Relaxed surfaces of GaCu3Be4Ni2 (P4/mmm)

Miller indices refer to the conventional cell with roughly a = 2.7 Å, c = 13.9 Å. A slab's termination, or an adsorbate's site, needn't be the most stable one. Unless it was free, the lattice is the bulk crystal's, which may come from another functional.

A (001) slab (4 Be, 3 Cu, 1 Ga and 2 Ni atoms), relaxed in r2SCAN with the first 4 atoms held:
10
Lattice="2.6674 0 0 0 2.6674 0 0 0 26.3259" pbc="T T F"
Ni 1.334 1.334 11.452
Be 0 0 12.679
Cu 1.334 1.334 14.056
Be 0 0 15.433
Ga 0 0 6.943
Cu 1.334 1.334 8.866
Be 0 0 10.229
Ni 1.334 1.334 16.623
Be 0 0 17.905
Cu 1.334 1.334 19.233

A (001) slab (8 Be, 6 Cu, 2 Ga and 4 Ni atoms), relaxed in r2SCAN:
20
Lattice="2.6674 0 0 0 5.3348 0 0 0 28.1119" pbc="T T F"
Ga 0 0 7.213
Cu 1.334 1.401 8.85
Cu 1.334 3.934 8.85
Be 0 0 10.199
Be 0 2.667 10.268
Ni 1.334 1.326 11.466
Ni 1.334 4.009 11.466
Be 0 0 12.674
Be 0 2.667 12.664
Cu 1.334 1.334 14.056
Cu 1.334 4.001 14.056
Be 0 0 15.448
Be 0 2.667 15.438
Ni 1.334 1.342 16.646
Ni 1.334 3.993 16.646
Be 0 0 17.844
Be 0 2.667 17.913
Cu 1.334 1.266 19.262
Cu 1.334 4.069 19.262
Ga 0 2.667 20.899

A (001) slab (16 Be, 12 Cu, 4 Ga and 8 Ni atoms), relaxed in r2SCAN:
40
Lattice="2.6674 0 0 0 10.6696 0 0 0 28.1119" pbc="T T F"
Ga 0 0.053 7.113
Ga 0 7.949 7.113
Cu 1.334 1.447 8.783
Cu 1.334 6.556 8.783
Cu 1.334 4.001 8.882
Cu 1.334 9.336 8.935
Be 0 0.094 10.199
Be 0 2.681 10.229
Be 0 5.321 10.229
Be 0 7.908 10.199
Ni 1.334 9.336 11.429
Ni 1.334 1.353 11.474
Ni 1.334 4.001 11.5
Ni 1.334 6.649 11.474
Be 0 8.006 12.644
Be 0 10.666 12.644
Be 0 2.679 12.685
Be 0 5.323 12.685
Cu 1.334 9.336 14.019
Cu 1.334 1.334 14.056
Cu 1.334 4.001 14.093
Cu 1.334 6.668 14.056
Be 0 8.014 15.427
Be 0 10.657 15.427
Be 0 2.671 15.468
Be 0 5.331 15.468
Ni 1.334 1.315 16.638
Ni 1.334 6.688 16.638
Ni 1.334 9.336 16.612
Ni 1.334 4.001 16.683
Be 0 2.573 17.913
Be 0 5.429 17.913
Be 0 8.016 17.883
Be 0 10.656 17.883
Cu 1.334 4.001 19.177
Cu 1.334 9.336 19.23
Cu 1.334 1.221 19.329
Cu 1.334 6.781 19.329
Ga 0 2.614 20.999
Ga 0 5.388 20.999
